Relaxed structures from a DFT study of the intrinsic stacking fault on (111) in a random zinc-blende Cd0.25Zn0.75Te alloy

They can include metastable forms and reference structures, such as a clean host or a free molecule. Learned potentials proposed many of the starting structures, and made any amorphous part.

The alloy (18 Cd, 72 Te and 54 Zn atoms), relaxed in r2SCAN:
144
Lattice="13.2026 -7.6225 0 0 15.2451 0 0 -2.5408 21.5872" pbc="T T T"
Cd 8.762 -2.513 0.348
Cd 2.259 1.222 0.423
Zn 6.641 1.313 0.419
Cd 0.044 5.114 0.417
Zn 4.457 5.089 0.43
Zn 6.525 8.836 0.44
Zn 10.962 8.779 0.364
Zn 4.402 -2.555 0.509
Zn 10.982 1.374 0.494
Zn 8.758 5.101 0.505
Zn 13.199 5.097 0.506
Zn 2.217 8.924 0.499
Te 11.016 -6.503 3.011
Te 8.681 -2.452 3.148
Te 6.641 1.317 3.095
Te 10.994 1.452 3.145
Te 4.403 5.036 3.097
Te 6.426 8.799 3.099
Te 4.415 -2.561 3.179
Te 2.375 1.173 3.23
Te 0.117 5.137 3.219
Te 8.758 5.113 3.171
Te 2.167 8.896 3.155
Te 0.047 12.75 3.156
Cd 8.755 -5.135 3.967
Zn 6.543 -1.182 4.014
Zn 4.483 2.542 4.045
Zn 8.781 2.604 4.045
Zn 6.536 6.312 4.03
Zn 11.007 6.285 4.007
Zn 2.298 6.377 4.031
Zn 4.332 10.148 4.025
Zn 0.017 10.24 4.011
Zn 2.252 -1.32 4.098
Cd 10.993 -1.19 4.109
Cd 0.039 2.469 4.088
Te 6.593 -1.103 6.663
Te 4.431 2.524 6.71
Te 8.814 2.592 6.717
Te 2.298 6.275 6.681
Te 6.496 6.284 6.695
Te 11.116 6.296 6.662
Te 4.269 10.078 6.683
Te 0.002 10.294 6.673
Te 8.901 -5.052 6.765
Te 2.242 -1.268 6.763
Te 10.885 -1.316 6.907
Te 0.034 2.515 6.896
Cd 6.543 -3.763 7.578
Zn 0.033 -0.045 7.629
Zn 4.408 0.025 7.614
Zn 8.757 0.092 7.638
Zn 2.267 3.785 7.585
Zn 6.592 3.785 7.609
Zn 11.01 3.824 7.622
Cd 0.036 7.652 7.629
Zn 2.193 11.458 7.63
Zn 11.041 -3.844 7.696
Cd 8.813 7.55 7.678
Zn 4.382 7.588 7.654
Te 2.338 3.866 10.225
Te 13.104 -7.712 10.277
Te 10.997 -3.953 10.322
Te 4.533 -0.076 10.272
Te 8.795 0.141 10.29
Te 6.606 3.807 10.275
Te 10.988 3.843 10.307
Te 4.375 7.628 10.332
Te 2.195 11.465 10.303
Te 6.465 -3.876 10.383
Te 0.007 7.779 10.433
Te 8.762 7.591 10.49
Cd 2.219 1.229 11.218
Zn 6.602 1.308 11.224
Zn 10.974 1.343 11.213
Zn 8.77 5.036 11.201
Zn 4.464 5.094 11.18
Zn 13.198 5.057 11.193
Zn 6.549 8.874 11.232
Zn 2.226 8.973 11.242
Zn 10.995 -6.428 11.259
Zn 4.363 -2.547 11.253
Cd 8.763 -2.515 11.259
Cd 0.03 5.088 11.278
Te 4.396 4.938 13.848
Te 8.654 4.988 13.849
Te 11.146 -6.304 13.917
Te 4.411 -2.513 13.932
Te 10.946 1.131 13.871
Te 6.586 1.228 13.906
Te 2.089 9.006 13.901
Te 6.578 9.033 13.873
Te 0.094 12.794 13.862
Te 2.246 1.253 14.045
Te 8.811 -2.56 14.078
Te 0.029 5.053 14.099
Zn 8.749 -0.022 14.832
Zn 13.179 0.009 14.754
Zn 6.549 3.723 14.842
Cd 11.017 3.792 14.804
Cd 4.357 7.589 14.813
Cd 8.816 7.626 14.842
Zn 2.216 11.513 14.821
Zn 6.579 -3.766 14.867
Zn 11.013 -3.827 14.898
Zn 0.057 0.015 14.865
Zn 4.432 -0.019 14.862
Zn 2.238 3.774 14.859
Te 13.189 0.054 17.395
Te 6.571 -3.864 17.542
Te 0.02 0.04 17.536
Te 4.443 -0.026 17.535
Te 8.671 -0.049 17.49
Te 2.341 3.744 17.512
Te 6.626 3.772 17.53
Te 2.212 11.6 17.491
Te 10.867 -3.914 17.553
Te 10.982 3.991 17.611
Te 4.502 7.512 17.62
Te 8.775 7.606 17.669
Zn 10.998 -6.419 18.439
Zn 4.447 -2.537 18.425
Zn 8.733 -2.548 18.4
Zn 2.261 1.237 18.368
Cd -0.001 5.053 18.399
Zn 0.016 12.778 18.428
Zn 6.578 1.27 18.452
Cd 10.931 1.318 18.48
Zn 4.464 5.005 18.484
Zn 8.739 5.09 18.493
Zn 6.592 8.877 18.476
Cd 2.241 8.954 18.478
Te 2.349 1.309 21.013
Te 11.02 -6.503 21.076
Te 4.571 -2.636 21.084
Te 8.842 -2.379 21.058
Te 6.622 1.289 21.124
Te 13.14 5.006 21.074
Te 4.354 5.057 21.143
Te 6.462 8.793 21.123
Te 13.183 -2.353 21.21
Te 8.717 5.051 21.155
Te 10.979 1.347 21.292
Te 2.189 8.924 21.295

The alloy (18 Cd, 72 Te and 54 Zn atoms), relaxed in r2SCAN:
144
Lattice="13.2026 -7.6225 0 0 15.2451 0 2.2004 1.2704 21.5837" pbc="T T T"
Cd 8.762 -2.512 0.351
Cd 2.259 1.225 0.433
Zn 6.644 1.315 0.423
Cd 0.049 5.116 0.426
Zn 4.469 5.092 0.425
Zn 6.519 8.841 0.435
Zn 10.965 8.793 0.363
Zn 10.987 1.375 0.5
Zn 8.761 5.096 0.502
Zn 13.198 5.101 0.505
Zn 2.222 8.924 0.497
Zn 4.4 12.696 0.515
Te 11.015 8.747 3.013
Te 6.64 1.308 3.098
Te 10.992 1.448 3.149
Te 4.4 5.033 3.09
Te 6.423 8.796 3.096
Te 8.682 -2.455 3.151
Te 13.317 -2.494 3.227
Te 2.376 1.17 3.242
Te 8.759 5.111 3.166
Te 13.251 5.126 3.155
Te 2.168 8.894 3.154
Te 4.413 12.685 3.187
Zn 6.546 -1.191 4.028
Zn 4.488 2.542 4.046
Zn 8.775 2.603 4.039
Zn 13.219 2.616 4.006
Zn 6.532 6.305 4.017
Zn 11.011 6.286 3.999
Zn 2.296 6.375 4.026
Zn 4.333 10.148 4.028
Cd 8.749 10.109 3.973
Cd 13.243 -5.161 4.104
Cd 10.993 -1.194 4.117
Zn 2.249 13.922 4.112
Te 6.603 -1.121 6.679
Te 4.444 2.528 6.712
Te 8.803 2.596 6.708
Te 13.201 2.675 6.666
Te 2.289 6.28 6.674
Te 6.483 6.276 6.678
Te 11.127 6.298 6.655
Te 4.272 10.081 6.687
Te 8.9 10.201 6.772
Te 2.247 13.972 6.78
Te 13.249 -5.116 6.914
Te 10.89 -1.318 6.916
Zn 4.419 0.028 7.606
Cd 13.237 0.041 7.638
Zn 8.763 0.102 7.634
Zn 2.282 3.792 7.579
Zn 6.596 3.793 7.637
Zn 10.998 3.823 7.601
Cd 8.805 7.54 7.623
Zn 4.376 7.587 7.637
Zn 2.188 11.446 7.639
Cd 6.541 11.467 7.632
Zn 11.051 -3.85 7.703
Zn 13.241 7.569 7.66
Te 2.363 3.881 10.216
Te 11.006 -3.969 10.329
Te 4.548 -0.068 10.26
Te 8.806 0.163 10.283
Te 6.611 3.821 10.314
Te 10.96 3.83 10.28
Te 13.1 7.509 10.314
Te 4.365 7.616 10.312
Te 2.178 11.434 10.311
Te 13.204 0.173 10.444
Te 8.732 7.554 10.428
Te 6.45 11.33 10.443
Cd 8.765 -2.502 11.193
Cd 13.249 -2.526 11.24
Cd 2.229 1.242 11.179
Zn 6.616 1.314 11.235
Zn 10.976 1.358 11.248
Zn 13.161 5.002 11.187
Zn 4.468 5.113 11.226
Zn 10.936 8.779 11.213
Zn 4.332 12.71 11.224
Zn 8.786 5.039 11.25
Zn 6.542 8.804 11.251
Zn 2.238 8.937 11.277
Te 6.616 1.294 13.918
Te 10.997 1.258 13.924
Te 13.148 4.926 13.852
Te 8.793 5.023 13.924
Te 4.453 5.07 13.909
Te 6.583 8.746 13.904
Te 10.858 8.816 13.861
Te 4.247 12.827 13.882
Te 8.791 -2.381 13.995
Te 2.291 1.377 13.998
Te 2.24 8.88 13.952
Te 13.352 -2.486 14.05
Zn 2.168 11.421 14.742
Zn 13.212 0.044 14.836
Zn 4.429 0.076 14.842
Zn 6.613 3.796 14.831
Zn 10.958 3.757 14.804
Zn 8.759 7.529 14.843
Zn 4.408 7.568 14.819
Cd 13.196 7.58 14.819
Cd 6.518 11.422 14.805
Cd 11.021 -3.818 14.909
Zn 8.799 0.091 14.879
Zn 2.305 3.864 14.9
Te 2.19 11.475 17.379
Te 13.065 -0.068 17.507
Te 4.429 0.159 17.508
Te 6.632 3.793 17.511
Te 10.876 3.757 17.464
Te 4.522 7.551 17.478
Te 8.828 7.584 17.53
Te 8.787 -0.025 17.55
Te 2.241 3.866 17.563
Te 13.182 7.797 17.626
Te 6.701 11.328 17.617
Te 10.981 -3.827 17.721
Zn 13.21 -2.573 18.423
Zn 2.224 1.345 18.424
Zn 6.654 1.29 18.429
Zn 10.949 1.279 18.409
Zn 4.473 5.062 18.384
Zn 8.778 5.076 18.429
Cd 2.195 8.861 18.401
Zn 8.786 -2.541 18.473
Cd 13.135 5.115 18.471
Zn 6.65 8.814 18.459
Zn 10.941 8.893 18.515
Cd 4.438 12.754 18.482
Te 4.557 5.126 21.022
Te 13.226 -2.675 21.066
Te 6.772 1.183 21.087
Te 11.049 1.435 21.062
Te 8.828 5.097 21.108
Te 15.342 8.824 21.074
Te 6.553 8.868 21.125
Te 8.657 12.614 21.123
Te 10.919 8.863 21.169
Te 2.184 9.081 21.209
Te 13.184 5.155 21.285
Te 4.389 12.737 21.297

The alloy (18 Cd, 72 Te and 54 Zn atoms), relaxed in r2SCAN:
144
Lattice="13.2026 -7.6225 0 0 15.2451 0 -2.2004 1.2704 21.5873" pbc="T T T"
Cd 8.759 -2.511 0.352
Cd 2.264 1.225 0.417
Zn 6.642 1.311 0.424
Cd 0.039 5.113 0.416
Zn 4.464 5.095 0.424
Zn 6.521 8.837 0.436
Zn 10.96 8.792 0.362
Zn 10.983 1.38 0.495
Zn 8.767 5.101 0.503
Zn 2.22 8.923 0.501
Zn -0.009 12.718 0.506
Zn 4.399 12.693 0.516
Te 11.018 8.745 3.011
Te 6.643 1.31 3.099
Te 10.993 1.454 3.146
Te 4.407 5.038 3.092
Te 6.423 8.797 3.097
Te 8.681 -2.458 3.151
Te 2.381 1.168 3.228
Te 0.114 5.132 3.216
Te 8.764 5.11 3.167
Te 2.17 8.894 3.157
Te 0.045 12.748 3.157
Te 4.417 12.686 3.185
Zn 6.548 -1.188 4.028
Zn 4.486 2.545 4.04
Zn 8.778 2.603 4.047
Zn 6.542 6.309 4.023
Zn 11.008 6.288 4.008
Zn 2.295 6.372 4.022
Cd 8.751 10.104 3.97
Zn 0.019 10.239 4.008
Zn 4.332 10.151 4.031
Cd 10.992 -1.19 4.104
Cd 0.047 2.465 4.086
Zn 2.25 13.921 4.103
Te 6.598 -1.11 6.678
Te 4.434 2.536 6.704
Te 8.802 2.595 6.719
Te 2.286 6.275 6.67
Te 6.501 6.283 6.686
Te 11.113 6.301 6.664
Te 4.266 10.09 6.69
Te -0.003 10.295 6.668
Te 8.897 -5.055 6.768
Te 2.24 -1.272 6.77
Te 10.88 -1.313 6.902
Te 0.043 2.514 6.895
Cd 6.547 -3.771 7.613
Zn 4.407 0.037 7.594
Zn 8.759 0.099 7.65
Zn 2.273 3.791 7.589
Zn 6.588 3.794 7.631
Zn 11.002 3.823 7.608
Zn 4.379 7.585 7.61
Cd 0.027 7.656 7.627
Zn 0.033 15.201 7.633
Zn 11.045 -3.845 7.677
Cd 8.811 7.548 7.692
Zn 2.18 11.453 7.652
Te 4.534 -0.055 10.244
Te 2.349 3.87 10.232
Te 11.007 -3.954 10.299
Te 8.807 0.152 10.305
Te 6.6 3.819 10.304
Te 10.978 3.831 10.288
Te 4.371 7.609 10.278
Te 2.169 11.444 10.33
Te -0.094 15.155 10.282
Te -0.007 7.778 10.431
Te 6.472 11.347 10.422
Te 8.76 7.582 10.505
Cd 8.782 -2.512 11.242
Cd 2.224 1.233 11.222
Zn 6.606 1.308 11.227
Zn 8.783 5.024 11.226
Zn 4.455 5.115 11.217
Zn 6.518 8.827 11.234
Zn 10.995 8.827 11.247
Zn 2.24 8.918 11.227
Zn -0.044 12.677 11.199
Zn 4.351 12.718 11.186
Zn 10.983 1.354 11.259
Cd 0.034 5.088 11.264
Te 4.367 -2.379 13.834
Te 11.11 -6.261 13.905
Te 6.603 1.245 13.91
Te 11.016 1.253 13.94
Te 8.755 4.915 13.882
Te 4.398 5.041 13.902
Te 2.209 8.756 13.885
Te 6.443 8.815 13.879
Te -0.135 12.798 13.866
Te 8.947 -2.482 14.053
Te 2.222 1.291 14.05
Te 0.058 5.06 14.082
Zn 10.983 3.785 14.744
Zn 0.01 0.048 14.847
Zn 6.548 3.751 14.793
Zn 0.009 7.605 14.817
Cd 8.813 7.592 14.79
Cd 2.149 11.423 14.798
Cd 6.578 -3.79 14.861
Zn 11.08 -3.798 14.915
Zn 4.419 0.048 14.867
Zn 8.805 0.041 14.854
Zn 2.252 3.807 14.897
Zn 4.357 7.527 14.868
Te 10.998 3.852 17.379
Te 4.396 -0.051 17.541
Te 8.666 -0.07 17.518
Te 0.011 0.152 17.513
Te 6.47 3.749 17.458
Te 0.123 7.568 17.483
Te 4.424 7.579 17.546
Te 11.029 -3.776 17.575
Te 2.247 3.794 17.562
Te 8.78 7.797 17.604
Te 2.31 11.333 17.607
Te 6.57 11.419 17.684
Zn 11.013 -6.291 18.442
Zn 8.795 -2.582 18.417
Cd 10.997 1.243 18.411
Zn 2.257 1.269 18.418
Zn 6.545 1.272 18.41
Zn 0.063 5.068 18.375
Zn 4.392 5.075 18.458
Cd 8.731 5.115 18.454
Zn 2.25 8.823 18.466
Zn 6.542 8.898 18.5
Cd 0.044 12.748 18.487
Zn 4.393 12.694 18.486
Te 0.151 5.13 21.018
Te 8.815 -2.679 21.061
Te 2.374 1.174 21.081
Te 6.644 1.435 21.064
Te 4.43 5.098 21.129
Te 10.937 8.82 21.086
Te 2.15 8.872 21.13
Te 4.257 12.609 21.13
Te 10.982 1.46 21.216
Te 6.518 8.865 21.16
Te 8.78 5.157 21.273
Te -0.013 12.735 21.301

The alloy (18 Cd, 72 Te and 54 Zn atoms), relaxed in r2SCAN:
144
Lattice="13.2026 -7.6225 0 0 15.2451 0 2.2004 1.2704 21.5871" pbc="T T T"
Cd 8.744 -2.507 0.331
Cd 13.223 -2.523 0.416
Cd 2.249 1.211 0.409
Zn 6.636 1.316 0.441
Zn 4.446 5.087 0.449
Zn 6.525 8.842 0.433
Zn 10.978 8.794 0.375
Zn 10.975 1.386 0.513
Zn 8.759 5.101 0.492
Zn 13.201 5.102 0.506
Zn 2.212 8.919 0.505
Zn 4.408 12.694 0.515
Te 11.028 8.749 3.019
Te 8.679 -2.455 3.134
Te 6.641 1.312 3.113
Te 4.397 5.036 3.109
Te 6.428 8.8 3.093
Te 13.314 -2.495 3.218
Te 2.379 1.165 3.222
Te 10.99 1.461 3.159
Te 8.76 5.115 3.161
Te 13.254 5.128 3.154
Te 2.167 8.896 3.163
Te 4.424 12.683 3.183
Zn 6.55 -1.191 4.032
Zn 4.479 2.54 4.05
Zn 13.222 2.621 4.016
Zn 6.538 6.312 4.02
Zn 11.011 6.285 3.999
Zn 2.287 6.375 4.032
Zn 4.337 10.147 4.028
Cd 8.756 10.111 3.963
Cd 13.257 -5.158 4.104
Cd 10.989 -1.19 4.097
Zn 8.776 2.612 4.053
Zn 2.257 13.921 4.1
Te 6.598 -1.119 6.682
Te 4.429 2.53 6.716
Te 8.805 2.602 6.723
Te 13.205 2.674 6.677
Te 2.283 6.276 6.681
Te 6.494 6.284 6.683
Te 11.125 6.293 6.654
Te 4.28 10.078 6.687
Te 8.898 10.193 6.762
Te 2.253 13.966 6.766
Te 13.247 -5.115 6.91
Te 10.876 -1.313 6.894
Zn 4.413 0.03 7.608
Cd 13.223 0.032 7.63
Zn 8.757 0.103 7.639
Zn 2.27 3.793 7.602
Zn 6.585 3.796 7.625
Zn 11.008 3.825 7.622
Zn 4.376 7.582 7.634
Zn 13.247 7.563 7.632
Zn 2.201 11.445 7.64
Cd 6.549 11.468 7.63
Zn 11.044 -3.842 7.676
Cd 8.818 7.542 7.654
Te 2.342 3.886 10.246
Te 11.003 -3.95 10.297
Te 4.537 -0.06 10.262
Te 8.796 0.163 10.291
Te 6.599 3.83 10.296
Te 10.988 3.837 10.307
Te 13.128 7.502 10.28
Te 4.376 7.614 10.308
Te 2.212 11.43 10.315
Te 13.186 0.159 10.434
Te 6.482 11.335 10.441
Te 8.785 7.566 10.463
Cd 8.782 -2.497 11.228
Cd 2.219 1.244 11.205
Zn 6.603 1.328 11.221
Zn 10.967 1.354 11.247
Zn 8.782 5.027 11.223
Zn 13.207 5.014 11.193
Zn 4.461 5.114 11.23
Zn 6.565 8.804 11.22
Zn 11.011 8.812 11.197
Zn 2.228 8.921 11.241
Zn 4.369 12.712 11.221
Cd 13.222 -2.525 11.277
Te 13.334 4.999 13.85
Te 11.151 8.946 13.83
Te 6.576 1.322 13.894
Te 10.95 1.285 13.916
Te 8.694 4.977 13.875
Te 4.37 5.051 13.907
Te 6.604 8.725 13.853
Te 2.104 8.794 13.893
Te 4.424 12.857 13.875
Te 8.813 -2.385 14.034
Te 2.21 1.315 14.027
Te 13.167 -2.538 14.091
Zn 13.165 2.498 14.733
Zn 6.602 -1.164 14.803
Zn 8.768 2.514 14.831
Zn 2.198 6.298 14.833
Zn 6.562 6.261 14.816
Cd 11.009 6.306 14.789
Cd 4.387 10.184 14.781
Cd 8.821 10.155 14.842
Zn 2.217 14.014 14.778
Zn 13.232 -5.066 14.89
Zn 11.009 -1.197 14.926
Zn 4.415 2.55 14.857
Te 13.088 2.495 17.39
Te 2.196 14.075 17.428
Te 13.154 -5.127 17.548
Te 6.729 -1.174 17.463
Te 4.439 2.514 17.539
Te 8.793 2.581 17.508
Te 2.214 6.177 17.497
Te 6.598 6.336 17.495
Te 11.008 -1.258 17.6
Te 10.834 6.439 17.603
Te 4.53 10.11 17.583
Te 8.794 10.169 17.665
Zn 13.19 -2.608 18.386
Zn 8.799 -2.529 18.429
Zn 2.194 1.301 18.375
Zn 6.66 1.29 18.419
Zn 10.956 1.3 18.4
Zn 4.453 5.04 18.373
Cd 2.17 8.841 18.427
Zn 8.737 5.078 18.459
Cd 13.151 5.104 18.465
Zn 6.645 8.824 18.487
Zn 10.966 8.918 18.512
Cd 4.457 12.77 18.493
Te 13.199 -2.69 21.041
Te 4.541 5.121 21.022
Te 15.329 8.81 21.042
Te 6.779 1.177 21.084
Te 11.042 1.452 21.065
Te 8.807 5.099 21.138
Te 8.648 12.605 21.092
Te 15.365 1.455 21.236
Te 6.548 8.863 21.155
Te 10.937 8.876 21.173
Te 13.187 5.161 21.283
Te 4.396 12.737 21.308

The alloy (18 Cd, 72 Te and 54 Zn atoms), relaxed in r2SCAN:
144
Lattice="13.2026 -7.6225 0 0 15.2451 0 -2.2004 1.2704 21.5877" pbc="T T T"
Cd 8.739 -2.501 0.355
Cd 2.271 1.221 0.424
Zn 6.64 1.321 0.43
Cd 0.022 5.113 0.409
Zn 4.452 5.102 0.427
Zn 6.52 8.832 0.418
Zn 10.955 8.796 0.382
Zn 10.976 1.388 0.502
Zn 8.757 5.098 0.507
Zn 2.214 8.923 0.517
Zn -0.002 12.71 0.501
Zn 4.409 12.691 0.512
Te 11.012 8.748 3.026
Te 6.641 1.316 3.106
Te 4.401 5.04 3.094
Te 6.423 8.795 3.081
Te 8.674 -2.454 3.152
Te 2.379 1.17 3.234
Te 10.991 1.458 3.151
Te 0.109 5.13 3.213
Te 8.759 5.112 3.169
Te 2.164 8.894 3.167
Te 0.049 12.743 3.152
Te 4.42 12.685 3.18
Zn 6.544 -1.183 4.034
Zn 4.483 2.547 4.048
Zn 6.537 6.312 4.02
Zn 11.012 6.282 4.002
Zn 2.289 6.371 4.026
Zn 4.337 10.148 4.02
Cd 8.742 10.108 3.972
Zn 0.015 10.24 4.02
Cd 10.989 -1.189 4.099
Cd 0.044 2.466 4.097
Zn 8.778 2.608 4.054
Zn 2.252 13.92 4.096
Te 6.6 -1.112 6.684
Te 4.435 2.531 6.714
Te 8.81 2.6 6.726
Te 2.287 6.272 6.674
Te 6.501 6.282 6.682
Te 11.126 6.291 6.659
Te 4.283 10.079 6.678
Te 0.002 10.295 6.681
Te 8.899 -5.053 6.77
Te 2.251 -1.277 6.762
Te 10.878 -1.312 6.897
Te 0.04 2.508 6.907
Cd 6.549 -3.773 7.621
Zn 4.41 0.03 7.604
Zn 8.761 0.105 7.649
Zn 2.27 3.788 7.593
Zn 6.59 3.794 7.63
Zn 11.01 3.824 7.632
Zn 4.382 7.582 7.619
Cd 0.026 7.65 7.627
Zn 2.204 11.446 7.631
Zn 0.044 15.187 7.634
Zn 11.043 -3.838 7.684
Cd 8.821 7.542 7.665
Te 2.339 3.874 10.235
Te 10.995 -3.937 10.307
Te 4.526 -0.067 10.258
Te 8.801 0.169 10.303
Te 6.598 3.823 10.302
Te 10.985 3.841 10.319
Te 4.378 7.612 10.289
Te 2.212 11.433 10.303
Te -0.081 15.125 10.282
Te -0.015 7.777 10.43
Te 6.477 11.337 10.432
Te 8.781 7.575 10.475
Cd 8.765 -2.49 11.241
Cd 2.213 1.238 11.213
Zn 6.59 1.312 11.218
Zn 8.775 5.035 11.233
Zn 4.453 5.113 11.209
Zn 6.553 8.812 11.219
Zn 11.011 8.825 11.202
Zn 2.234 8.921 11.211
Zn 0.01 12.636 11.195
Zn 4.368 12.706 11.223
Zn 10.98 1.357 11.262
Cd 0.028 5.093 11.277
Te 11.164 -6.28 13.836
Te 4.429 -2.41 13.88
Te 6.549 1.292 13.891
Te 10.978 1.287 13.934
Te 8.679 4.989 13.885
Te 4.351 5.055 13.883
Te 6.583 8.747 13.853
Te 2.127 8.796 13.858
Te 0.155 12.615 13.853
Te 8.785 -2.374 14.049
Te 2.212 1.296 14.036
Te -0.006 5.077 14.091
Cd 11.025 6.307 14.741
Zn 0.014 10.115 14.746
Cd 8.817 -5.087 14.826
Zn 2.243 -1.246 14.806
Zn 8.747 2.495 14.76
Zn 4.405 2.564 14.836
Zn 2.208 6.327 14.838
Zn 6.523 6.279 14.794
Cd 4.369 10.179 14.845
Zn 6.569 -1.179 14.881
Zn 11.018 -1.223 14.885
Zn 0.053 2.555 14.922
Te 8.682 2.487 17.408
Te 0.127 10.098 17.409
Te 11.004 -1.433 17.537
Te 2.342 -1.2 17.464
Te 4.403 2.592 17.514
Te 2.212 6.351 17.513
Te 6.439 6.434 17.463
Te 6.59 -1.265 17.566
Te 0.028 2.504 17.587
Te 11.007 6.459 17.55
Te 8.764 10.115 17.647
Te 4.395 10.178 17.663
Zn 8.767 -2.591 18.409
Zn 4.406 -2.532 18.447
Cd 11.003 1.248 18.413
Zn 2.268 1.278 18.409
Zn 6.551 1.285 18.401
Zn 0.057 5.048 18.375
Zn 4.369 5.097 18.442
Zn 2.221 8.851 18.45
Zn 11.003 -6.316 18.463
Cd 8.715 5.108 18.455
Zn 6.557 8.886 18.489
Cd 0.078 12.71 18.478
Te 0.144 5.127 21.025
Te 8.79 -2.68 21.064
Te 2.385 1.173 21.079
Te 6.642 1.446 21.065
Te 4.415 5.107 21.123
Te 10.932 8.82 21.111
Te 2.132 8.879 21.124
Te 4.254 12.603 21.102
Te 10.975 1.468 21.221
Te 6.525 8.858 21.157
Te 8.774 5.163 21.276
Te 0.001 12.727 21.298

The alloy (18 Cd, 72 Te and 54 Zn atoms), relaxed in r2SCAN:
144
Lattice="13.2026 -7.6225 0 0 15.2451 0 0 -2.5408 21.585" pbc="T T T"
Cd 8.741 -2.51 0.347
Cd 2.248 1.218 0.426
Cd 0.046 5.112 0.425
Zn 4.453 5.102 0.421
Zn 6.525 8.814 0.44
Zn 10.963 8.769 0.372
Zn 4.407 -2.564 0.503
Zn 6.64 1.332 0.454
Zn 10.984 1.392 0.496
Zn 8.761 5.11 0.492
Zn 2.22 8.918 0.504
Zn 0.002 12.714 0.51
Te 11.016 -6.51 3.018
Te 8.674 -2.456 3.149
Te 6.641 1.317 3.122
Te 10.996 1.46 3.147
Te 4.399 5.04 3.09
Te 6.428 8.788 3.095
Te 4.42 -2.565 3.176
Te 2.373 1.169 3.235
Te 0.115 5.13 3.226
Te 8.761 5.113 3.159
Te 2.171 8.89 3.159
Te 0.052 12.744 3.156
Cd 8.752 -5.139 3.967
Zn 6.544 -1.19 4.034
Zn 4.476 2.549 4.047
Zn 6.537 6.303 4.023
Zn 11.011 6.277 4.004
Zn 2.295 6.372 4.037
Zn 4.338 10.146 4.022
Zn 0.023 10.236 4.015
Zn 2.256 -1.326 4.098
Cd 10.989 -1.188 4.096
Cd 0.039 2.463 4.1
Zn 8.783 2.611 4.05
Te 6.598 -1.115 6.685
Te 4.43 2.535 6.713
Te 8.812 2.602 6.721
Te 2.287 6.276 6.686
Te 6.497 6.283 6.684
Te 11.125 6.295 6.658
Te 4.28 10.079 6.68
Te 0.004 10.295 6.676
Te 8.897 -5.049 6.767
Te 2.25 -1.275 6.763
Te 10.878 -1.312 6.895
Te 0.04 2.512 6.909
Cd 6.545 -3.775 7.627
Zn 0.043 -0.053 7.634
Zn 4.41 0.034 7.602
Zn 8.76 0.105 7.642
Zn 2.269 3.79 7.604
Zn 6.591 3.794 7.622
Zn 11.011 3.826 7.623
Zn 4.381 7.585 7.633
Cd 0.022 7.653 7.633
Zn 2.201 11.447 7.632
Zn 11.042 -3.84 7.687
Cd 8.818 7.545 7.657
Te 2.342 3.866 10.249
Te 13.119 -7.734 10.282
Te 10.995 -3.949 10.31
Te 4.532 -0.063 10.255
Te 8.802 0.162 10.294
Te 6.604 3.821 10.292
Te 10.989 3.843 10.307
Te 4.374 7.614 10.305
Te 2.206 11.433 10.304
Te 6.463 -3.919 10.438
Te 13.183 0.152 10.438
Te 8.777 7.57 10.466
Zn 10.999 -6.432 11.214
Zn 4.358 -2.53 11.22
Cd 8.757 -2.503 11.219
Cd 2.22 1.226 11.228
Zn 6.601 1.316 11.214
Zn 8.78 5.032 11.222
Zn 4.464 5.109 11.206
Zn 6.558 8.802 11.237
Zn 2.224 8.926 11.226
Zn 0.008 12.648 11.187
Zn 10.972 1.365 11.252
Cd 0.026 5.088 11.28
Te 0.144 12.64 13.843
Te 11.135 -6.303 13.851
Te 4.412 -2.385 13.875
Te 6.565 1.307 13.885
Te 10.956 1.313 13.922
Te 4.378 5.05 13.877
Te 8.69 4.99 13.873
Te 6.602 8.731 13.874
Te 2.106 8.812 13.875
Te 8.77 -2.388 14.023
Te 13.183 -2.549 14.095
Te 2.216 1.276 14.051
Zn 13.183 2.528 14.738
Zn 6.571 -1.167 14.843
Zn 10.991 -1.199 14.826
Zn 8.74 2.521 14.805
Zn 4.413 2.557 14.83
Zn 2.22 6.316 14.786
Zn 6.551 6.26 14.825
Cd 11.016 6.293 14.801
Cd 4.38 10.192 14.79
Cd 8.813 -5.077 14.884
Zn 2.225 -1.262 14.866
Zn 0.037 2.535 14.886
Te 2.343 6.303 17.439
Te 0.008 10.276 17.396
Te 13.193 -5.265 17.535
Te 2.231 -1.311 17.546
Te 10.892 -1.294 17.466
Te 6.582 -1.21 17.521
Te 4.403 2.544 17.504
Te 8.638 2.623 17.47
Te 6.597 6.357 17.508
Te 10.961 6.307 17.626
Te 4.559 10.256 17.594
Te 8.814 -5.089 17.715
Zn 8.742 -2.499 18.424
Zn 2.252 1.226 18.36
Zn 6.559 1.292 18.442
Cd 0.014 5.044 18.404
Zn 4.453 5.05 18.429
Zn 8.737 5.086 18.447
Zn 0.001 12.723 18.402
Zn 10.992 -6.428 18.467
Zn 4.459 -2.5 18.456
Cd 10.949 1.345 18.452
Zn 6.615 8.849 18.464
Cd 2.243 8.928 18.469
Te 2.351 1.307 21.012
Te 11.013 -6.506 21.108
Te 4.583 -2.626 21.113
Te 8.837 -2.359 21.087
Te 6.619 1.298 21.123
Te 13.135 4.99 21.062
Te 4.347 5.067 21.107
Te 8.721 5.054 21.124
Te 6.457 8.762 21.116
Te 13.18 -2.352 21.217
Te 10.984 1.361 21.27
Te 2.19 8.915 21.29
